Relaxed point defects in YNb2O5N (P1)

Each is one defect in a periodic cell, named by the atoms that it adds and removes. Nearby atoms may have rearranged, and its site needn't be the most stable one. Unless it was free, the lattice is the bulk crystal's, which may come from another functional.

Y in place of one O atom (N16Nb32O79Y17, charge +1), loosely relaxed in r2SCAN:
144
Lattice="-0.1206 -11.3003 0.0096 10.4336 -5.6861 0.0119 0.0152 0.0048 14.8895" pbc="T T T"
O 9.347 -15.247 1.2
O 1.539 -10.484 1.222
O 6.784 -10.531 1.212
O 4.156 -9.568 1.216
O 9.434 -9.582 1.171
O 1.609 -4.851 1.207
O 6.832 -4.867 1.22
O 4.202 -3.916 1.183
O 6.144 -13.22 1.302
O 3.584 -12.466 1.273
O 8.825 -12.515 1.271
O 6.189 -7.564 1.303
O 0.957 -7.54 1.308
O 3.622 -6.838 1.307
O 8.872 -6.846 1.251
O 1.039 -1.859 1.268
Nb 9.9 -13.978 2.414
Nb 4.728 -8.29 2.418
Nb 9.995 -8.297 2.379
Nb 4.799 -2.664 2.401
Nb 7.398 -11.801 2.469
Nb 2.169 -11.739 2.478
Nb 2.201 -6.085 2.511
Nb 7.458 -6.116 2.502
N 8.275 -13.544 3.542
N 8.369 -7.879 3.489
N 3.169 -2.188 3.49
O 0.555 -0.824 3.522
O 5.658 -12.135 3.557
N 3.115 -7.833 3.587
O 0.485 -6.471 3.576
O 5.711 -6.488 3.577
O 0.536 -3.649 3.681
N 3.041 -10.681 3.849
N 8.295 -10.721 3.765
O 0.447 -9.301 3.759
O 5.688 -9.311 3.793
N 3.103 -5.053 3.845
N 8.364 -5.064 3.782
O 5.74 -3.666 3.771
Nb 2.17 -8.979 4.747
Nb 7.475 -8.975 4.741
Nb 2.224 -3.243 4.729
Nb 7.34 -14.625 4.806
Nb 9.863 -11.186 4.919
Nb 4.707 -11.134 4.91
Nb 9.981 -5.554 4.921
Nb 4.699 -5.586 4.986
O 6.227 -10.457 6.001
O 0.879 -10.438 6.012
O 8.8 -9.706 6.042
O 6.857 -7.669 6.01
O 6.157 -4.787 6.015
O 0.864 -4.624 5.96
O 3.632 -3.968 6.026
O 8.717 -15.408 6.068
O 6.776 -13.402 6.141
O 4.13 -12.378 6.132
O 3.595 -9.588 6.143
O 9.387 -6.788 6.148
O 1.597 -2.044 6.067
O 9.37 -12.445 6.174
O 1.513 -7.828 6.185
O 4.031 -6.729 6.339
Y 5.548 -8.769 7.329
Y 2.346 -5.41 7.26
Y 10.136 -14.333 7.398
Y 2.308 -11.658 7.359
Y 10.295 -8.559 7.377
Y 7.609 -5.916 7.399
Y 5.18 -2.89 7.377
Y 7.617 -11.638 7.497
Y 2.739 -8.334 7.944
O 8.53 -7.745 8.637
O 3.436 -2.02 8.611
O 8.967 -16.058 8.747
O 8.638 -13.342 8.724
O 4.013 -9.999 8.744
N 5.739 -6.89 8.665
N 1.151 -6.818 8.701
N 0.808 -1.229 8.681
N 5.877 -12.501 8.758
O 9.217 -10.501 8.782
N 6.692 -9.855 8.831
N 1.326 -9.799 8.77
O 3.874 -4.711 8.76
N 6.549 -4.139 8.752
N 1.303 -4.041 8.787
Nb 0.148 -11.13 9.703
Nb 7.82 -14.668 9.791
Nb 0.322 -5.578 9.781
Nb 5.405 -5.505 9.782
Nb 2.721 -3.269 9.779
Nb 5.398 -11.137 9.859
Nb 8.06 -9.061 9.865
Nb 2.739 -9.748 10.455
O 7.115 -5.189 11.034
O 9.562 -14.998 11.082
O 7.166 -10.872 11.105
O 9.781 -9.379 11.074
O 4.585 -9.259 11.15
O 1.937 -5.188 11.057
O 4.45 -3.67 11.05
O 9.795 -12.229 11.348
O 1.382 -10.975 11.291
O 7.179 -8.013 11.344
O 9.644 -6.633 11.281
O 2.012 -2.311 11.341
O 7.1 -13.703 11.366
O 4.547 -6.5 11.38
O 4.771 -12.193 11.541
O 2.023 -8.128 11.46
Nb 5.345 -14.014 12.336
Nb 2.912 -11.836 12.318
Nb 0.168 -8.362 12.324
Nb 8.101 -6.166 12.339
Nb 8.068 -11.868 12.424
Nb 5.487 -8.262 12.438
Nb 2.851 -6.18 12.401
Nb 0.234 -2.615 12.375
O 9.222 -7.634 13.547
O 1.381 -6.896 13.525
O 1.415 -1.264 13.505
O 3.961 -13.261 13.577
O 9.217 -13.295 13.55
O 6.647 -12.604 13.585
O 3.322 -10.567 13.642
O 8.618 -10.574 13.625
O 0.709 -9.561 13.641
O 6.003 -9.589 13.643
O 4.018 -7.572 13.596
O 6.653 -6.886 13.556
O 3.395 -4.891 13.614
O 8.685 -4.91 13.584
O 6.04 -3.969 13.619
O 0.787 -3.932 13.579
Y 7.626 -14.413 14.833
Y 5.111 -11.405 14.824
Y 2.437 -8.719 14.848
Y 10.433 -5.765 14.825
Y 2.489 -3.037 14.818
Y 10.376 -11.418 14.86
Y 7.703 -8.728 14.883
Y 5.158 -5.722 14.871

Y in place of one O atom (N16Nb32O79Y17, charge +3), loosely relaxed in r2SCAN:
144
Lattice="-0.1206 -11.3003 0.0096 10.4336 -5.6861 0.0119 0.0152 0.0048 14.8895" pbc="T T T"
O 9.343 -15.239 1.193
O 1.529 -10.47 1.242
O 6.795 -10.517 1.224
O 4.151 -9.566 1.238
O 9.444 -9.578 1.172
O 8.866 -6.855 1.247
O 6.835 -4.863 1.205
O 1.616 -4.842 1.212
O 4.211 -3.909 1.177
O 6.136 -13.196 1.28
O 3.57 -12.463 1.268
O 8.82 -12.523 1.255
O 6.178 -7.552 1.298
O 0.945 -7.523 1.296
O 3.614 -6.848 1.303
O 1.043 -1.846 1.288
Nb 9.908 -13.984 2.42
Nb 4.735 -8.285 2.433
Nb 10.008 -8.299 2.386
Nb 4.801 -2.656 2.401
Nb 7.417 -11.801 2.469
Nb 2.175 -11.725 2.492
Nb 2.214 -6.079 2.518
Nb 7.467 -6.106 2.503
N 8.284 -13.541 3.524
N 8.378 -7.868 3.487
N 3.186 -2.172 3.499
O 0.573 -0.818 3.537
O 5.673 -12.14 3.551
N 3.128 -7.824 3.611
O 0.504 -6.476 3.57
O 5.726 -6.486 3.576
O 0.548 -3.649 3.695
N 8.326 -10.714 3.754
O 0.467 -9.279 3.784
O 5.699 -9.309 3.802
N 8.393 -5.057 3.767
N 3.116 -5.04 3.841
O 5.752 -3.672 3.754
N 3.051 -10.67 3.883
Nb 7.498 -8.991 4.716
Nb 2.239 -3.23 4.74
Nb 7.348 -14.628 4.79
Nb 2.189 -8.974 4.774
Nb 4.722 -11.156 4.911
Nb 9.906 -11.171 4.905
Nb 10 -5.545 4.932
Nb 4.708 -5.581 4.976
O 6.231 -10.452 5.992
O 0.882 -10.421 6.042
O 8.807 -9.727 6.047
O 6.894 -7.674 6.005
O 6.166 -4.777 6.006
O 0.887 -4.616 5.97
O 3.644 -3.972 6.029
O 8.714 -15.413 6.065
O 6.795 -13.392 6.113
O 9.419 -12.453 6.144
O 4.151 -12.386 6.149
O 9.407 -6.786 6.15
O 1.619 -2.037 6.08
O 3.596 -9.603 6.221
O 1.566 -7.825 6.247
O 4.067 -6.736 6.336
Y 5.53 -8.714 7.236
Y 2.37 -5.414 7.263
Y 10.142 -14.334 7.378
Y 2.339 -11.65 7.378
Y 7.681 -11.611 7.412
Y 10.308 -8.561 7.367
Y 7.62 -5.908 7.377
Y 5.2 -2.902 7.356
Y 2.73 -8.337 8.017
O 8.543 -7.724 8.644
O 3.487 -2.002 8.637
O 8.997 -16.047 8.717
O 8.656 -13.345 8.702
N 6.018 -12.543 8.731
N 5.718 -6.907 8.655
N 1.154 -6.818 8.712
N 6.563 -4.155 8.745
N 0.823 -1.234 8.693
O 9.212 -10.483 8.778
N 1.341 -9.805 8.837
N 6.657 -9.833 8.78
O 3.878 -4.704 8.78
N 1.316 -4.034 8.796
O 3.93 -10.221 8.888
Nb 0.107 -11.162 9.706
Nb 7.821 -14.649 9.77
Nb 5.543 -11.201 9.814
Nb 8.04 -9.047 9.835
Nb 0.325 -5.565 9.776
Nb 5.406 -5.52 9.778
Nb 2.729 -3.245 9.79
Nb 2.743 -9.735 10.551
O 7.113 -5.194 11.027
O 9.537 -15.006 11.084
O 7.176 -10.88 11.069
O 9.719 -9.395 11.085
O 1.92 -5.189 11.069
O 4.437 -3.67 11.075
O 4.606 -9.388 11.194
O 7.056 -13.671 11.323
O 4.478 -12.187 11.304
O 9.785 -12.227 11.347
O 1.395 -11.017 11.279
O 7.146 -8.017 11.313
O 9.644 -6.635 11.27
O 1.977 -8.164 11.38
O 4.51 -6.537 11.35
O 1.956 -2.339 11.359
Nb 5.338 -13.998 12.332
Nb 0.116 -8.358 12.331
Nb 8.095 -6.163 12.341
Nb 8.076 -11.856 12.427
Nb 2.825 -11.838 12.44
Nb 5.476 -8.262 12.435
Nb 2.85 -6.149 12.419
Nb 0.202 -2.658 12.371
O 9.155 -13.307 13.534
O 3.941 -13.236 13.544
O 6.567 -12.555 13.508
O 9.2 -7.635 13.531
O 1.364 -6.904 13.481
O 6.629 -6.883 13.535
O 1.382 -1.278 13.548
O 8.61 -10.574 13.632
O 0.706 -9.557 13.624
O 3.988 -7.58 13.574
O 3.408 -4.873 13.616
O 8.669 -4.905 13.581
O 6.023 -3.954 13.574
O 0.784 -3.947 13.588
O 3.305 -10.547 13.687
O 5.998 -9.566 13.653
Y 2.479 -3.04 14.846
Y 7.608 -14.41 14.857
Y 5.121 -11.374 14.873
Y 10.383 -11.409 14.883
Y 2.425 -8.7 14.881
Y 7.703 -8.711 14.9
Y 10.409 -5.753 14.853
Y 5.158 -5.73 14.89

Y in place of one O atom (N16Nb32O79Y17, charge +5), loosely relaxed in r2SCAN:
144
Lattice="-0.1206 -11.3003 0.0096 10.4336 -5.6861 0.0119 0.0152 0.0048 14.8895" pbc="T T T"
Y 5.133 -11.372 0.021
Y 10.352 -11.432 0.016
Y 7.684 -8.728 0.013
Y 5.142 -5.75 0.01
Y 2.453 -3.137 0.056
O 9.339 -15.248 1.19
O 1.537 -10.488 1.22
O 6.803 -10.513 1.229
O 4.154 -9.578 1.209
O 9.44 -9.583 1.168
O 8.853 -6.864 1.244
O 1.6 -4.876 1.241
O 6.835 -4.864 1.206
O 4.228 -3.946 1.209
O 6.128 -13.189 1.271
O 3.565 -12.489 1.252
O 8.802 -12.54 1.259
O 6.174 -7.55 1.283
O 0.933 -7.543 1.297
O 3.602 -6.871 1.293
O 1.027 -1.859 1.299
Nb 9.893 -13.989 2.424
Nb 4.746 -8.3 2.411
Nb 9.986 -8.315 2.401
Nb 4.819 -2.667 2.41
Nb 2.168 -11.758 2.466
Nb 7.422 -11.799 2.49
Nb 2.212 -6.115 2.543
Nb 7.461 -6.107 2.511
N 8.271 -13.544 3.53
N 8.36 -7.868 3.483
N 3.19 -2.195 3.479
O 0.574 -0.843 3.544
O 5.68 -12.153 3.552
N 3.133 -7.847 3.586
O 0.495 -6.506 3.578
O 5.711 -6.491 3.576
O 0.544 -3.665 3.698
N 8.345 -10.705 3.75
O 0.445 -9.334 3.76
O 5.699 -9.323 3.789
N 8.388 -5.062 3.776
O 5.744 -3.691 3.771
N 3.052 -10.706 3.857
N 3.101 -5.064 3.869
Nb 2.178 -9.023 4.695
Nb 7.491 -8.994 4.72
Nb 2.238 -3.234 4.726
Nb 7.338 -14.633 4.8
Nb 4.729 -11.151 4.901
Nb 9.916 -11.167 4.913
Nb 10.004 -5.553 4.923
Nb 4.708 -5.588 4.985
O 6.234 -10.447 5.993
O 6.889 -7.662 5.996
O 6.158 -4.787 6.021
O 0.878 -4.602 5.985
O 3.673 -3.946 6.011
O 8.705 -15.423 6.07
O 6.797 -13.4 6.134
O 9.397 -12.444 6.146
O 0.878 -10.429 6.066
O 8.798 -9.726 6.054
O 1.508 -7.851 6.139
O 9.408 -6.795 6.142
O 1.643 -2.048 6.093
O 4.16 -12.375 6.151
O 3.609 -9.595 6.152
O 4.026 -6.727 6.378
Y 5.561 -8.716 7.249
Y 10.12 -14.301 7.33
Y 2.357 -11.643 7.338
Y 10.299 -8.551 7.349
Y 2.4 -5.285 7.294
Y 7.668 -11.608 7.422
Y 7.642 -5.901 7.361
Y 5.205 -2.891 7.375
Y 2.763 -8.238 7.772
N 5.752 -6.883 8.649
N 1.198 -6.771 8.65
N 0.773 -1.121 8.644
O 9.071 -16.025 8.711
O 8.66 -13.327 8.706
N 5.958 -12.499 8.74
O 8.553 -7.718 8.66
O 3.441 -1.965 8.671
O 9.22 -10.48 8.791
O 3.91 -10.115 8.821
N 6.648 -9.835 8.793
O 3.926 -4.646 8.798
N 6.608 -4.133 8.76
N 1.313 -3.977 8.842
N 1.384 -9.644 8.932
Nb 7.871 -14.648 9.778
Nb 0.057 -11.186 9.782
Nb 5.471 -11.158 9.81
Nb 8.039 -9.059 9.826
Nb 0.346 -5.572 9.767
Nb 5.451 -5.515 9.787
Nb 2.764 -3.245 9.83
Nb 2.612 -9.604 10.435
O 7.181 -5.22 11.015
O 9.587 -15.016 11.093
O 7.095 -10.87 11.089
O 9.686 -9.43 11.113
O 4.473 -9.322 11.136
O 1.922 -5.179 11.073
O 4.46 -3.657 11.107
O 1.686 -11.027 11.235
O 7.09 -13.67 11.322
O 4.401 -12.16 11.345
O 9.755 -12.216 11.332
O 1.921 -8.063 11.326
O 7.154 -8.023 11.309
O 9.762 -6.614 11.311
O 4.521 -6.515 11.345
O 1.926 -2.353 11.394
Nb 5.405 -14.003 12.331
Nb 8.061 -11.824 12.407
Nb 0.09 -8.32 12.373
Nb 5.463 -8.279 12.4
Nb 8.101 -6.182 12.372
Nb 2.857 -6.148 12.422
Nb 0.185 -2.738 12.383
Nb 2.838 -12.048 12.617
O 9.128 -13.295 13.544
O 6.54 -12.543 13.489
O 3.98 -7.6 13.545
O 9.202 -7.649 13.517
O 1.36 -6.91 13.488
O 6.617 -6.886 13.509
O 3.942 -13.335 13.609
O 3.316 -10.583 13.617
O 8.606 -10.565 13.626
O 0.723 -9.576 13.588
O 5.983 -9.574 13.613
O 3.41 -4.891 13.637
O 8.664 -4.916 13.586
O 0.797 -3.983 13.613
O 6.053 -3.972 13.553
O 1.398 -1.324 13.611
Y 7.601 -14.405 14.887
Y 2.421 -8.698 14.881
Y 10.392 -5.748 14.891

Y in place of one O atom (N16Nb32O79Y17, charge -1), loosely relaxed in r2SCAN:
144
Lattice="-0.1206 -11.3003 0.0096 10.4336 -5.6861 0.0119 0.0152 0.0048 14.8895" pbc="T T T"
Y 7.711 -14.287 0.043
Y 5.081 -11.451 0.02
Y -0.003 -5.707 0.021
Y 2.466 -3.08 0.023
Y 2.002 -8.821 0.089
Y 5.333 -5.327 0.107
O 3.717 -6.804 1.09
O 9.462 -15.154 1.227
O 1.447 -10.589 1.227
O 6.754 -10.487 1.178
O 9.452 -9.642 1.248
O 4.087 -9.474 1.202
O 6.264 -7.54 1.213
O 1.669 -4.85 1.169
O 6.11 -13.168 1.273
O 3.544 -12.472 1.294
O 8.78 -12.469 1.27
O 0.878 -7.441 1.313
O 8.899 -6.924 1.284
O 7.008 -4.762 1.319
O 4.235 -3.839 1.257
O 1.001 -1.94 1.296
Nb 4.684 -13.858 2.525
Nb 7.39 -11.732 2.496
Nb 10.008 -8.362 2.493
Nb 2.35 -6.189 2.499
Nb 7.514 -6.19 2.526
Nb 9.878 -13.899 2.557
Nb 2.141 -11.792 2.551
Nb 4.572 -8.08 2.637
N 2.733 -8.042 3.378
N 8.159 -13.569 3.496
O 5.622 -12.103 3.52
N 8.349 -7.922 3.538
O 5.746 -6.509 3.484
N 3.129 -2.226 3.536
O 0.436 -6.464 3.553
O 0.518 -0.872 3.556
N 3.031 -10.734 3.823
N 8.309 -10.725 3.806
O 0.511 -3.654 3.847
O 5.712 -3.661 3.811
O 0.298 -9.345 3.866
O 5.625 -9.242 3.896
N 8.321 -5.117 3.868
N 3.019 -5.04 3.888
Nb 7.409 -8.994 4.838
Nb 7.359 -14.652 4.9
Nb 2.117 -9.035 4.903
Nb 4.696 -5.478 4.873
Nb 9.967 -5.532 4.925
Nb 2.263 -3.305 4.879
Nb 9.954 -11.167 4.95
Nb 4.675 -11.116 4.964
O 0.922 -10.41 6.039
O 6.182 -10.434 6.044
O 6.227 -4.752 6.015
O 8.767 -15.371 6.12
O 6.745 -13.355 6.121
O 9.369 -12.454 6.142
O 4.115 -12.426 6.14
O 3.613 -9.697 6.08
O 8.808 -9.735 6.105
O 1.546 -7.692 6.109
O 6.845 -7.712 6.115
O 4.192 -6.789 6.072
O 0.969 -4.739 6.067
O 3.645 -4.053 6.11
O 9.445 -6.782 6.174
O 1.608 -2.06 6.155
Y 10.315 -14.251 7.401
Y 2.337 -11.617 7.441
Y 7.636 -11.585 7.415
Y 5.156 -8.58 7.354
Y 10.362 -8.621 7.39
Y 2.449 -5.938 7.385
Y 7.674 -5.928 7.392
Y 5.183 -2.924 7.382
O 8.602 -13.384 8.628
O 8.63 -7.758 8.618
O 3.424 -7.748 8.57
N 5.971 -12.536 8.733
O 3.84 -10.481 8.732
N 6.54 -9.799 8.747
N 0.831 -6.903 8.742
N 6.034 -6.877 8.735
O 3.454 -2.116 8.651
O 9.021 -16.115 8.819
O 9.139 -10.484 8.825
N 1.263 -9.811 8.751
O 3.924 -4.825 8.805
N 1.346 -4.129 8.768
N 6.591 -4.119 8.752
N 0.8 -1.234 8.755
Nb 5.416 -11.165 9.748
Nb 2.667 -8.994 9.716
Nb 7.87 -14.64 9.769
Nb 0.158 -11.18 9.81
Nb 8 -9.066 9.751
Nb 0.319 -5.564 9.824
Nb 5.523 -5.514 9.779
Nb 2.747 -3.407 9.787
O 4.278 -9.426 10.989
O 1.982 -5.281 11.04
O 9.556 -14.96 11.064
O 1.842 -10.857 11.082
O 7.073 -10.763 11.106
O 9.754 -9.344 11.084
O 7.173 -5.152 11.088
O 4.504 -3.693 11.124
O 7.065 -13.599 11.308
O 1.852 -8.033 11.282
O 4.621 -6.635 11.323
O 1.985 -2.349 11.329
O 4.504 -12.159 11.397
O 9.695 -12.191 11.355
O 7.494 -7.951 11.367
O 9.828 -6.487 11.446
Nb 5.589 -8.394 11.879
Nb 5.348 -13.912 12.312
Nb 0.138 -8.299 12.299
Nb 0.262 -2.636 12.315
Nb 8.038 -11.775 12.42
Nb 2.813 -11.743 12.435
Nb 2.952 -6.309 12.434
Nb 8.06 -6.181 12.421
O 6.066 -9.587 13.443
O 9.153 -13.26 13.524
O 6.582 -12.48 13.53
O 0.602 -9.656 13.534
O 1.357 -6.971 13.521
O 6.486 -6.89 13.476
O 1.481 -1.205 13.533
O 3.933 -13.229 13.567
O 8.686 -10.537 13.628
O 9.278 -7.604 13.587
O 0.845 -3.903 13.573
O 6.109 -3.788 13.639
O 3.38 -10.441 13.651
O 3.554 -5.072 13.655
O 8.577 -4.939 13.721
Y 4.869 -8.196 14.536
Y 7.865 -8.78 14.876
Y 10.357 -5.822 14.86

Y in place of one O atom (N16Nb32O79Y17, charge -3), loosely relaxed in r2SCAN:
144
Lattice="-0.1206 -11.3003 0.0096 10.4336 -5.6861 0.0119 0.0152 0.0048 14.8895" pbc="T T T"
Y 5.117 -11.381 0.04
Y 2.408 -8.631 0.029
Y 5.104 -5.748 0.046
Y 2.502 -3.113 0.022
Y 7.527 -14.348 0.081
Y 10.339 -11.386 0.082
Y 7.674 -8.74 0.062
O 1.451 -10.382 1.11
O 9.291 -15.251 1.194
O 3.546 -12.546 1.2
O 8.704 -12.491 1.22
O 6.799 -10.519 1.178
O 9.475 -9.54 1.227
O 0.858 -7.498 1.212
O 8.826 -6.861 1.202
O 1.618 -4.865 1.244
O 6.795 -4.873 1.207
O 4.231 -3.907 1.214
O 1.005 -1.842 1.178
O 6.027 -13.209 1.299
O 4.115 -9.618 1.258
O 6.135 -7.577 1.267
O 3.584 -6.859 1.266
Nb 2.123 -11.738 2.223
Nb 9.781 -13.907 2.42
Nb 7.359 -6.233 2.434
Nb 4.558 -8.274 2.51
Nb 9.942 -8.207 2.478
Nb 7.261 -11.786 2.576
Nb 2.073 -6.159 2.621
Nb 4.676 -2.67 2.573
O 0.325 -0.619 3.232
N 8.067 -13.558 3.353
N 8.233 -7.966 3.408
N 2.833 -7.92 3.384
O 0.196 -6.496 3.361
O 5.457 -12.094 3.468
O 5.637 -6.654 3.526
N 2.899 -2.355 3.491
N 3.432 -5.148 3.719
N 2.799 -10.857 3.823
N 8.274 -10.772 3.834
O 5.718 -9.389 3.766
O 0.432 -9.157 3.794
N 8.009 -5.247 3.937
O 5.71 -3.627 3.886
O 0.371 -3.366 4.001
Nb 9.739 -16.251 4.699
Nb 2.307 -3.929 4.72
Nb 7.473 -14.67 4.821
Nb 7.458 -9.044 4.804
Nb 10.046 -11.083 4.882
Nb 4.584 -10.874 4.876
Nb 2.291 -9.083 4.934
Nb 4.946 -5.569 5.01
Y 1.607 -1.058 4.996
O 3.996 -12.348 6.038
O 9.895 -6.517 6.005
O 6.804 -13.294 6.091
O 9.476 -12.401 6.093
O 6.177 -10.301 6.077
O 8.889 -9.698 6.076
O 6.97 -7.664 6.058
O 4.254 -6.933 6.08
O 6.334 -4.73 6.111
O 8.826 -15.266 6.246
O 1.625 -7.758 6.211
O 1.035 -4.826 6.16
O 3.753 -4.313 6.154
O 3.502 -9.836 6.374
O 1.902 -2.471 6.428
Y 5.11 -14.128 7.197
Y 7.664 -11.567 7.293
Y 7.905 -5.942 7.287
Y 5.248 -8.538 7.359
Y -0.073 -8.433 7.435
Y 2.529 -6.012 7.441
Y 0.034 -2.941 7.381
Y 2.653 -11.626 7.733
O 8.724 -7.724 8.577
N 6.149 -6.781 8.632
O 8.592 -13.333 8.66
N 5.971 -12.414 8.652
N 1.337 -9.768 8.739
O 3.523 -7.764 8.651
O 3.617 -2.16 8.707
O 9.138 -10.461 8.804
N 6.554 -9.695 8.837
N 0.878 -6.872 8.837
N 1.355 -4.109 8.833
N 6.523 -3.988 8.799
N 0.918 -1.21 8.797
O 9.053 -16.109 8.851
O 3.872 -4.931 8.934
O 3.904 -10.455 9.03
Nb 7.872 -14.646 9.764
Nb 0.215 -11.147 9.809
Nb 2.701 -8.965 9.793
Nb 8.006 -8.972 9.757
Nb 0.259 -5.503 9.822
Nb 5.567 -5.523 9.765
Nb 2.787 -3.403 9.817
Nb 5.562 -11.176 9.868
O 7.228 -5.16 11.042
O 9.641 -14.93 11.087
O 1.884 -10.804 11.085
O 7.224 -10.82 11.087
O 9.7 -9.295 11.09
O 1.921 -5.158 11.118
O 4.499 -3.684 11.125
O 4.417 -9.266 11.155
O 7.064 -13.618 11.313
O 1.922 -7.971 11.348
O 7.159 -7.975 11.306
O 1.983 -2.349 11.337
O 4.516 -12.144 11.393
O 9.763 -12.143 11.426
O 4.577 -6.497 11.365
O 9.805 -6.505 11.377
Nb 5.351 -13.972 12.357
Nb 2.813 -11.792 12.43
Nb 0.162 -8.279 12.357
Nb 5.442 -8.303 12.365
Nb 2.884 -6.168 12.404
Nb 8.096 -6.17 12.406
Nb 0.246 -2.638 12.356
Nb 8.065 -11.828 12.471
O 3.886 -13.276 13.522
O 9.131 -13.299 13.546
O 6.551 -12.528 13.54
O 9.213 -7.614 13.53
O 6.614 -6.858 13.519
O 1.375 -6.848 13.518
O 1.408 -1.175 13.479
O 6.01 -9.58 13.598
O 0.737 -9.549 13.578
O 3.99 -7.598 13.552
O 3.413 -4.888 13.629
O 8.633 -4.874 13.599
O 0.794 -3.9 13.605
O 6.033 -3.925 13.598
O 3.362 -10.529 13.651
O 8.617 -10.539 13.658
Y 10.351 -5.712 14.848

Y in place of one O atom (N16Nb32O79Y17, charge +2, atomic moments summing to 0.9 μB), loosely relaxed in r2SCAN:
144
Lattice="-0.1206 -11.3003 0.0096 10.4336 -5.6861 0.0119 0.0152 0.0048 14.8895" pbc="T T T"
O 9.347 -15.244 1.198
O 1.537 -10.479 1.227
O 6.785 -10.527 1.215
O 4.154 -9.569 1.219
O 9.434 -9.581 1.171
O 8.866 -6.852 1.249
O 6.834 -4.864 1.219
O 1.609 -4.846 1.21
O 4.205 -3.916 1.185
O 6.138 -13.209 1.293
O 3.575 -12.468 1.266
O 8.822 -12.517 1.266
O 6.184 -7.56 1.302
O 0.951 -7.532 1.301
O 3.617 -6.843 1.304
O 1.037 -1.853 1.275
Nb 9.901 -13.979 2.417
Nb 4.729 -8.292 2.422
Nb 9.999 -8.3 2.381
Nb 4.8 -2.662 2.402
Nb 7.405 -11.8 2.47
Nb 2.17 -11.735 2.481
Nb 2.205 -6.082 2.512
Nb 7.459 -6.115 2.503
N 8.274 -13.545 3.532
N 8.374 -7.875 3.493
N 3.175 -2.181 3.493
O 0.563 -0.822 3.529
O 5.664 -12.14 3.557
N 3.117 -7.834 3.592
O 0.49 -6.474 3.572
O 5.714 -6.491 3.58
O 0.539 -3.651 3.687
N 8.308 -10.718 3.761
O 0.451 -9.295 3.768
O 5.692 -9.313 3.795
N 8.371 -5.064 3.78
N 3.102 -5.049 3.847
O 5.74 -3.672 3.766
N 3.045 -10.678 3.861
Nb 7.481 -8.982 4.733
Nb 2.228 -3.235 4.733
Nb 7.339 -14.626 4.801
Nb 2.175 -8.981 4.751
Nb 9.882 -11.178 4.912
Nb 4.712 -11.146 4.911
Nb 9.984 -5.553 4.923
Nb 4.7 -5.583 4.982
O 6.228 -10.46 5.997
O 0.875 -10.429 6.024
O 8.798 -9.717 6.047
O 6.867 -7.677 6.014
O 6.157 -4.783 6.014
O 0.87 -4.617 5.966
O 3.638 -3.963 6.026
O 8.712 -15.411 6.066
O 6.781 -13.398 6.132
O 4.135 -12.379 6.144
O 1.604 -2.04 6.075
O 9.391 -12.449 6.159
O 3.597 -9.589 6.169
O 1.532 -7.827 6.205
O 9.392 -6.787 6.15
O 4.038 -6.729 6.34
Y 5.545 -8.761 7.299
Y 2.357 -5.398 7.262
Y 10.138 -14.335 7.381
Y 2.314 -11.649 7.365
Y 10.296 -8.561 7.373
Y 7.609 -5.916 7.39
Y 5.187 -2.892 7.376
Y 7.648 -11.628 7.463
Y 2.736 -8.329 7.955
O 8.529 -7.739 8.643
O 3.464 -1.983 8.65
O 8.982 -16.051 8.73
O 8.65 -13.344 8.709
N 5.714 -6.902 8.661
N 1.161 -6.814 8.703
N 6.56 -4.151 8.75
N 0.806 -1.225 8.687
N 5.948 -12.528 8.759
O 9.223 -10.493 8.783
O 3.98 -10.09 8.784
N 6.686 -9.856 8.813
N 1.335 -9.799 8.8
O 3.883 -4.689 8.762
N 1.313 -4.03 8.793
Nb 0.123 -11.141 9.707
Nb 7.822 -14.654 9.779
Nb 5.453 -11.167 9.837
Nb 0.33 -5.572 9.781
Nb 5.403 -5.511 9.78
Nb 2.728 -3.254 9.788
Nb 8.055 -9.058 9.859
Nb 2.741 -9.733 10.48
O 7.11 -5.194 11.032
O 9.551 -15.001 11.08
O 7.166 -10.879 11.093
O 9.757 -9.383 11.08
O 4.603 -9.301 11.147
O 1.933 -5.185 11.063
O 4.446 -3.677 11.063
O 9.792 -12.228 11.343
O 1.396 -10.981 11.282
O 7.17 -8.015 11.334
O 9.648 -6.629 11.276
O 1.992 -2.318 11.349
O 7.091 -13.697 11.353
O 2.006 -8.145 11.43
O 4.532 -6.513 11.368
O 4.699 -12.205 11.479
Nb 5.35 -14.016 12.333
Nb 0.149 -8.36 12.325
Nb 8.097 -6.165 12.339
Nb 8.072 -11.862 12.425
Nb 2.884 -11.845 12.367
Nb 5.48 -8.262 12.434
Nb 2.851 -6.166 12.412
Nb 0.222 -2.631 12.379
O 9.195 -13.299 13.543
O 9.213 -7.634 13.54
O 1.373 -6.897 13.506
O 6.642 -6.885 13.546
O 1.401 -1.264 13.519
O 3.947 -13.262 13.557
O 6.621 -12.59 13.559
O 3.313 -10.56 13.643
O 8.616 -10.571 13.625
O 0.708 -9.559 13.633
O 5.997 -9.582 13.643
O 4.002 -7.578 13.584
O 3.403 -4.885 13.617
O 8.677 -4.909 13.582
O 6.034 -3.961 13.613
O 0.789 -3.937 13.583
Y 7.62 -14.409 14.844
Y 5.119 -11.397 14.841
Y 10.422 -5.76 14.837
Y 2.487 -3.037 14.833
Y 10.377 -11.413 14.869
Y 2.428 -8.708 14.862
Y 7.7 -8.722 14.888
Y 5.161 -5.725 14.882
